Computed properties of Mg3La3Cu3As2P4 (Cm)

Mg3La3Cu3As2P4 was modelled from MgLaCuP2 (P3m1; itself a constructed crystal) by replacing 33.3% of the P by As in an ordered pattern.

r2SCAN: meta-GGA DFT (VASP), gave the structure
HSE06: hybrid DFT (VASP), relaxed for itself
PBEsol: plane-wave DFT (GPAW), relaxed for itself

Computing times, on virtual CPUs of a shared Intel Xeon server
Method | k-points | One run
r2SCAN (VASP) | 4×4×4 | not given
r2SCAN (GPAW) | 4×4×4 | 56 min on 8 CPUs
PBEsol (GPAW) | 4×4×4 | 16 min on 6 CPUs
HSE06 (VASP) | 3×3×3 | not given
PBE0 (VASP) | 2×2×2 | not given
One run is the wall time to compute the 15-atom cell from scratch, at fixed geometry with those k-points, plus any analysis of its bands, orbitals and charges, which differs between methods. Semilocal runs correct the energies, forces and stresses of HSE06 (VASP) for a coarse k-mesh, and a single run's time leaves them out.

The formation energy's elemental references include orthorhombic P. The HSE06 k-mesh is coarse, which can put its gap about 0.05 eV off.

Method | Band gap (eV) | Formation energy (eV/atom) | Volume per atom (Å³) | Harmonic-mean hole mass (m_e)
r2SCAN | 0.69 | −1.051 | 21.16 | 0.39
HSE06 | 1.08 | −1.055 | 21.32 | 0.33
PBEsol | 0.44 | −0.895 | 20.62 | 0.35

In r2SCAN the gap is indirect; the valence edge is mainly Cu d and P p; the conduction edge is mainly La d and Cu d. PBE0 typically makes a semiconductor's gap 0.5 eV too wide. The hybrid PBE0 in the program VASP disagrees on the band gap, giving 1.66 eV. mBJ in the program VASP has no result, as it failed a test of convergence.

At 0 K, the machine-learned potential PET-MAD-S 1.6 finds no imaginary vibration in a supercell of 30 atoms.

data_Mg3La3Cu3As2P4
_symmetry_space_group_name_H-M 'Cm'
_symmetry_Int_Tables_number 8
_cell_length_a 7.249
_cell_length_b 12.551
_cell_length_c 6.977
_cell_angle_alpha 90
_cell_angle_beta 90.07
_cell_angle_gamma 90
loop_
_atom_site_label
_atom_site_fract_x
_atom_site_fract_y
_atom_site_fract_z
Mg1 0.1699 0.1703 0.5961
Mg2 0.6582 0 0.6025
P1 0.1668 0.1664 0.2405
As1 0.6678 0 0.2405
P2 0.4992 0.1671 0.7241
As2 0 0 0.722
Cu1 0.494 0.173 0.3415
Cu2 0.0138 0 0.3365
La1 0.3342 0.3309 0.0005
La2 0.3316 0 0.0003